Relaxed structures from a DFT study of interstitial H near the interface of Al2O3 on Si(001)

They can include metastable forms and reference structures, such as a clean host or a free molecule. Learned potentials proposed many of the starting structures, and made any amorphous part.

A periodic cell (Al54H5O93Si104, net moment 1 μB), relaxed in HSE06:
256
Lattice="10.8885 0 0 0 10.8885 0 0.0498 0.3116 31.9149" pbc="T T T"
O 1.449 4.247 0.087
O 4.045 7.115 0.12
Si 8.151 2.464 0.176
H 8.386 3.928 0.297
Si 5.101 5.928 0.528
Si 5.988 10.434 0.502
Si 0.244 5.294 0.56
Si 10.651 0.524 0.692
Si 2.56 3.197 0.729
Si 3.043 8.265 0.734
Si 7.74 8.796 0.669
Si 6.866 1.397 1.809
Si 1.386 6.981 1.819
Si 6.817 6.982 1.84
Si 9.495 9.748 1.897
Si 1.425 1.575 1.99
Si 4.107 4.366 1.997
Si 4.315 9.686 2.017
Si 9.77 4.301 2.165
Si 2.854 0.176 3.245
Si 5.534 2.882 3.154
Si 8.217 5.65 3.229
Si 0.045 8.355 3.178
Si 8.219 0.21 3.331
Si 2.717 5.688 3.328
Si 5.564 8.286 3.38
Si 0.107 2.86 3.46
Si 4.179 1.57 4.602
Si 6.871 4.244 4.568
Si 9.577 7.021 4.598
Si 1.433 9.7 4.566
Si 9.576 1.523 4.724
Si 1.456 4.287 4.725
Si 4.125 6.985 4.685
Si 6.902 9.694 4.694
Si 0.091 0.147 5.987
Si 5.508 0.191 5.991
Si 2.837 2.906 6.016
Si 8.209 2.924 6.005
Si 5.511 5.592 5.967
Si 0.041 5.654 5.993
Si 2.767 8.364 5.992
Si 8.267 8.352 6.03
Si 1.441 1.53 7.342
Si 6.871 6.966 7.336
Si 4.134 9.715 7.348
Si 6.868 1.546 7.367
Si 4.181 4.259 7.366
Si 9.581 4.28 7.354
Si 1.422 6.997 7.359
Si 9.633 9.704 7.373
Si 2.778 0.168 8.717
Si 8.258 0.181 8.706
Si 0.058 2.892 8.691
Si 5.515 2.909 8.726
Si 2.802 5.621 8.695
Si 8.229 5.627 8.718
Si 5.505 8.337 8.689
Si 0.081 8.352 8.73
Si 4.143 1.535 10.046
Si 1.428 4.256 10.036
Si 6.89 9.693 10.042
Si 9.597 1.538 10.095
Si 6.881 4.26 10.08
Si 4.16 6.971 10.073
Si 9.59 7.007 10.061
Si 1.422 9.704 10.104
Si 5.545 0.2 11.367
Si 2.765 2.871 11.391
Si 8.205 2.886 11.448
Si 0.068 5.636 11.371
Si 5.558 5.637 11.444
Si 2.786 8.319 11.427
Si 8.231 8.344 11.441
Si 0.052 0.165 11.478
Si 4.183 4.2 12.692
Si 9.567 4.315 12.712
Si 4.208 9.71 12.676
Si 1.425 1.541 12.815
Si 6.852 1.508 12.835
Si 1.404 6.954 12.781
Si 9.542 9.704 12.849
Si 6.925 6.987 12.855
Si 2.841 5.538 14.005
Si 10.86 2.959 14.058
Si 5.547 8.438 14.101
Si 2.878 11.012 14.06
Si 5.468 2.884 14.163
Si 8.295 5.591 14.224
Si 10.896 8.293 14.16
Si 8.169 0.167 14.268
Si 4.171 6.985 15.259
Si 1.459 4.208 15.357
Si 1.461 9.685 15.356
Si 9.514 1.673 15.515
Si 6.852 4.212 15.529
Si 4.118 1.496 15.554
Si 9.616 6.961 15.678
Si 6.788 9.701 15.706
Si 0.484 0.62 16.388
Si 2.168 2.3 16.557
Si 5.715 5.92 16.639
Si 2.686 8.144 16.61
Si 0.53 5.816 16.75
Si 7.967 2.736 17.037
Si 7.992 8.12 17.016
Si 5.611 0.445 17.077
O 1.581 7.027 17.14
O 6.868 6.933 17.27
O 6.981 1.391 17.496
H 0.177 0.334 17.819
H 4.939 5.368 17.765
O 3.595 8.717 17.799
O 2.166 2.363 18.22
O 0.442 5.049 18.195
O 8.534 8.766 18.386
O 8.292 3.348 18.469
O 5.208 0.383 18.71
Al 1.054 3.623 19.245
Al 1.607 0.849 19.273
O 1.479 10.029 19.284
Al 7.03 0.888 19.395
Al 3.726 8.259 19.453
O 8.786 0.606 19.601
O 2.488 4.664 19.605
O 5.423 7.599 19.62
O 0.348 2.044 19.701
Al 1.151 6.043 19.744
O 5.403 4.695 19.82
O 7.91 5.606 19.856
Al 8.647 9.634 19.928
O 2.238 7.469 19.99
Al 7.633 3.769 20.137
Al 6.25 6.142 20.054
O 10.682 7.201 20.089
O 6.581 2.291 20.303
O 6.908 10.164 20.295
Al 4.451 0.211 20.392
Al 0.85 8.773 20.35
O 2.904 1.049 20.479
Al 9.828 1.591 20.634
Al 3.898 4.419 20.575
O 0.259 4.674 20.559
Al 9.109 6.631 20.694
O 4.287 9.406 20.677
O 10.165 9.62 20.81
Al 6.024 8.724 20.953
O 8.065 8.103 21.075
O 9.063 3.124 21.153
O 4.136 3.022 21.616
O 6.112 6.583 21.801
O 5.233 0.72 21.907
Al 2.819 1.893 22.036
O 3.405 5.483 22.006
O 10.579 0.916 22.068
Al 5.852 2.483 22.054
O 6.926 4.037 22.051
Al 10.415 4.446 22.125
O 1.37 9.174 22.111
O 9.069 5.69 22.22
O 1.53 3.105 22.354
Al 10.646 10.01 22.52
O 6.216 9.122 22.723
Al 4.654 6.447 22.757
O 7.361 1.657 22.905
Al 8.185 8.422 22.885
Al 6.667 10.917 22.914
Al 8.323 3.107 22.96
Al 2.159 4.637 22.961
O 0.709 5.6 23.036
Al 7.212 5.556 23.096
O 9.978 8.281 23.172
O 2.155 0.889 23.3
O 3.976 7.943 23.259
O 8.346 10.192 23.265
O 10.071 3.18 23.417
Al 2.414 8.736 23.414
Al 0.444 1.84 23.465
Al 10.892 6.977 23.941
O 5.257 2.7 23.951
O 5.473 5.537 23.989
O 7.639 7.126 23.962
O 7.956 4.334 24.3
Al 4.963 9.157 24.271
O 10.793 10.732 24.255
O 2.954 4.125 24.427
O 5.708 10.803 24.481
O 1.455 7.812 24.585
Al 4.721 4.173 24.689
O 3.178 9.749 24.694
Al 9.168 10.401 24.835
Al 2.072 0.403 25.051
Al 5.013 1.384 25.057
O 1.001 2.045 25.259
O 10.252 6.148 25.352
Al 8.873 5.051 25.582
O 5.698 8.269 25.641
O 3.388 1.541 25.659
Al 7.388 7.648 25.656
O 8.571 8.981 25.707
Al 2.299 3.117 25.832
O 8.542 0.525 26.156
Al 1.97 8.404 26.218
O 5.813 1.943 26.537
O 4.468 4.306 26.459
O 7.728 6.07 26.458
O 1.43 10.187 26.455
O 1.841 4.868 26.607
O 9.913 4.219 26.774
O 3.451 7.412 26.759
Al 0.268 5.719 26.915
Al 7.326 1.32 27.094
Al 3.402 5.676 27.06
O 0.766 7.493 27.209
Al 5.184 8.097 27.418
Al 8.219 9.729 27.351
Al 4.685 2.816 27.647
O 2.724 2.842 27.706
O 7.233 8.261 27.668
Al 0.402 10.815 27.764
O 7.963 2.686 27.931
Al 9.683 2.949 27.919
O 9.919 9.692 27.967
Al 7.592 6.557 28.186
O 7.048 10.883 28.201
O 10.612 1.494 28.303
O 5.642 6.522 28.266
O 4.689 9.417 28.369
Al 10.608 8.102 28.519
O 9.385 6.871 28.61
O 0.477 5.213 28.693
O 4.408 1.332 28.787
Al 1.887 4.188 28.787
O 3.312 5.25 28.832
O 5.573 3.759 28.878
Al 2.682 1.528 28.956
O 1.771 10.93 28.966
Al 5.451 10.741 29.126
Al 7.263 3.532 29.347
O 7.915 5.155 29.306
Al 4.997 5.362 29.411
O 9.841 3.47 29.623
Al 9.777 5.364 29.641
O 1.62 2.71 29.856
O 0.524 8.6 29.909
Al 10.836 2.076 30.141
Al 1.361 9.953 30.418
O 7.395 2.528 30.727
O 5.658 10.832 30.854
O 5.492 5.524 31.041
O 0.366 0.473 31.055
O 10.257 5.922 31.212
H 8.225 8.737 31.205
O 2.579 9.622 31.54
H 3.391 2.867 31.552
O 9.763 2.071 31.874

A periodic cell (Al54H5O93Si104, charge -1), relaxed in HSE06:
256
Lattice="10.8885 0 0 0 10.8885 0 0.0498 0.3116 31.9149" pbc="T T T"
O 1.46 4.236 0.097
O 4.037 7.053 0.199
Si 0.216 5.257 0.548
Si 5.979 10.433 0.524
Si 10.747 0.515 0.634
Si 5.132 5.888 0.572
Si 7.757 3.071 0.709
Si 7.729 8.793 0.696
Si 2.561 3.182 0.76
Si 3.034 8.217 0.751
H 6.779 4.184 1.026
Si 1.343 6.952 1.83
Si 6.766 1.358 1.907
Si 9.547 4.111 1.881
Si 6.818 6.973 1.873
Si 9.505 9.779 1.871
Si 1.46 1.521 2.009
Si 4.102 4.341 2.034
Si 4.292 9.666 2.029
Si 5.442 2.82 3.246
Si 8.236 5.591 3.184
Si 10.892 8.346 3.174
Si 2.856 0.152 3.291
Si 8.196 0.174 3.342
Si 0.01 2.838 3.328
Si 2.685 5.668 3.331
Si 5.543 8.269 3.392
Si 6.849 4.225 4.553
Si 9.547 6.982 4.584
Si 1.405 9.673 4.569
Si 4.117 1.537 4.691
Si 9.554 1.514 4.7
Si 1.359 4.249 4.657
Si 4.094 6.966 4.689
Si 6.876 9.67 4.708
Si 0.058 0.132 5.976
Si 5.489 0.162 6.026
Si 2.729 2.888 6.012
Si 8.184 2.905 5.995
Si 0.012 5.63 5.984
Si 5.484 5.566 5.959
Si 2.739 8.343 5.999
Si 8.232 8.306 6.026
Si 4.125 4.235 7.34
Si 6.835 6.935 7.343
Si 1.384 1.504 7.361
Si 6.852 1.53 7.375
Si 9.551 4.26 7.352
Si 1.395 6.97 7.357
Si 4.106 9.687 7.364
Si 9.6 9.677 7.357
Si 2.747 0.149 8.722
Si 8.237 0.156 8.706
Si 0.016 2.873 8.705
Si 5.473 2.892 8.71
Si 2.776 5.6 8.696
Si 8.2 5.603 8.72
Si 0.052 8.332 8.721
Si 5.477 8.31 8.701
Si 4.117 1.517 10.046
Si 1.401 4.236 10.038
Si 6.866 9.673 10.046
Si 9.566 1.515 10.106
Si 6.845 4.238 10.075
Si 4.133 6.946 10.081
Si 9.564 6.988 10.058
Si 1.393 9.681 10.104
Si 5.522 0.183 11.368
Si 2.742 2.854 11.393
Si 8.171 2.866 11.448
Si 0.044 5.62 11.373
Si 5.535 5.618 11.45
Si 2.761 8.3 11.43
Si 8.211 8.327 11.444
Si 0.031 0.147 11.484
Si 4.162 4.181 12.697
Si 9.542 4.296 12.71
Si 4.186 9.692 12.677
Si 1.406 1.524 12.818
Si 6.828 1.489 12.841
Si 1.381 6.937 12.786
Si 6.906 6.97 12.859
Si 9.522 9.686 12.855
Si 2.823 5.524 14.009
Si 10.842 2.946 14.059
Si 5.531 8.426 14.104
Si 2.862 10.997 14.064
Si 5.45 2.869 14.169
Si 8.279 5.575 14.228
Si 10.88 8.28 14.168
Si 8.152 0.152 14.274
Si 4.157 6.971 15.261
Si 1.442 4.194 15.361
Si 1.446 9.674 15.364
Si 9.501 1.66 15.519
Si 6.836 4.198 15.534
Si 4.106 1.478 15.56
Si 9.603 6.944 15.684
Si 6.773 9.687 15.714
Si 0.471 0.61 16.399
Si 2.16 2.288 16.563
Si 5.701 5.908 16.643
Si 2.679 8.136 16.613
Si 0.524 5.808 16.756
Si 7.959 2.728 17.041
Si 7.982 8.106 17.021
Si 5.603 0.436 17.089
O 1.573 7.021 17.145
O 6.858 6.917 17.277
O 6.975 1.382 17.505
H 0.162 0.321 17.828
H 4.921 5.362 17.77
O 3.597 8.707 17.799
O 2.186 2.357 18.225
O 0.45 5.043 18.203
O 8.53 8.756 18.386
O 8.291 3.346 18.469
O 5.203 0.379 18.723
Al 1.068 3.625 19.25
Al 1.618 0.853 19.283
O 1.495 10.033 19.283
Al 7.034 0.883 19.405
Al 3.739 8.259 19.455
O 8.791 0.601 19.604
O 2.505 4.663 19.609
O 5.436 7.601 19.619
O 0.349 2.049 19.679
O 5.416 4.698 19.826
Al 1.166 6.043 19.753
O 7.927 5.605 19.863
Al 8.654 9.625 19.929
O 2.252 7.471 19.995
Al 7.647 3.768 20.146
Al 6.266 6.144 20.056
O 10.698 7.2 20.093
O 6.59 2.292 20.308
O 6.917 10.153 20.296
Al 4.452 0.21 20.408
Al 0.864 8.778 20.354
O 2.908 1.053 20.497
Al 9.841 1.591 20.628
Al 3.913 4.42 20.586
O 0.274 4.675 20.565
Al 9.132 6.621 20.706
O 4.295 9.404 20.684
O 10.176 9.617 20.804
Al 6.033 8.715 20.967
O 8.088 8.098 21.082
O 9.079 3.12 21.153
O 4.149 3.023 21.631
O 6.127 6.599 21.799
O 5.251 0.722 21.911
O 10.629 0.917 22.034
O 3.427 5.49 22.009
Al 2.82 1.903 22.054
Al 5.869 2.488 22.065
O 6.946 4.045 22.05
Al 10.459 4.428 22.145
O 1.388 9.199 22.108
O 9.102 5.677 22.229
O 1.538 3.115 22.355
Al 10.651 10.023 22.516
O 6.23 9.132 22.728
Al 4.674 6.454 22.763
O 7.387 1.658 22.893
Al 8.218 8.43 22.89
Al 6.684 10.922 22.91
Al 8.344 3.111 22.961
Al 2.192 4.632 22.974
O 0.741 5.597 23.045
Al 7.24 5.562 23.105
O 10.01 8.29 23.173
O 8.364 10.202 23.248
O 2.183 0.884 23.32
O 4 7.955 23.254
O 10.089 3.154 23.427
Al 2.445 8.764 23.403
Al 0.442 1.789 23.507
Al 10.924 6.982 23.945
O 5.32 2.71 23.966
O 5.504 5.546 23.987
O 7.665 7.138 23.958
O 10.757 10.814 24.233
O 7.982 4.337 24.3
Al 4.995 9.169 24.277
O 3.016 4.1 24.409
O 5.748 10.817 24.49
O 1.487 7.834 24.562
Al 4.769 4.18 24.705
O 3.223 9.758 24.699
Al 9.15 10.46 24.837
Al 2.161 0.438 25.085
Al 5.094 1.408 25.094
O 1.067 2.051 25.275
O 10.275 6.139 25.341
Al 8.899 5.046 25.592
O 5.726 8.279 25.64
O 3.463 1.562 25.685
Al 7.418 7.666 25.657
O 8.579 9.023 25.689
Al 2.342 3.15 25.852
O 8.548 0.571 26.177
Al 2.013 8.423 26.196
O 7.745 6.078 26.437
O 1.457 10.206 26.429
O 4.505 4.323 26.472
O 1.879 4.905 26.516
O 5.886 1.991 26.568
O 9.918 4.204 26.786
O 3.487 7.426 26.754
Al 0.31 5.719 26.901
Al 3.411 5.687 27.06
O 0.81 7.499 27.148
Al 7.371 1.352 27.182
Al 5.208 8.1 27.418
Al 8.252 9.746 27.356
O 2.753 2.881 27.726
Al 4.743 2.852 27.686
O 7.279 8.27 27.653
Al 0.45 10.835 27.777
O 9.96 9.703 27.941
Al 9.73 2.948 27.971
O 8.006 2.652 28.117
Al 7.64 6.57 28.166
O 7.077 10.876 28.229
O 10.67 1.503 28.323
O 5.68 6.535 28.254
O 4.727 9.422 28.373
O 9.461 6.864 28.516
Al 10.665 8.109 28.457
O 0.565 5.234 28.663
O 4.446 1.351 28.784
O 3.352 5.257 28.831
O 5.643 3.774 28.928
Al 1.934 4.182 28.883
O 1.858 10.911 28.926
Al 2.712 1.536 28.957
Al 5.472 10.748 29.143
O 7.974 5.222 29.298
Al 5.037 5.386 29.414
Al 7.337 3.611 29.495
O 9.938 3.529 29.62
Al 9.846 5.388 29.608
O 0.632 8.561 29.821
O 1.682 2.696 29.897
Al 10.868 2.119 30.263
Al 1.454 9.905 30.376
O 5.692 10.897 30.864
O 0.467 0.355 31.032
O 5.499 5.572 31.037
O 7.558 3.031 31.069
O 10.32 5.983 31.162
H 8.179 8.723 31.222
O 2.672 9.536 31.487
H 3.419 2.872 31.59
O 10.08 2.131 31.88
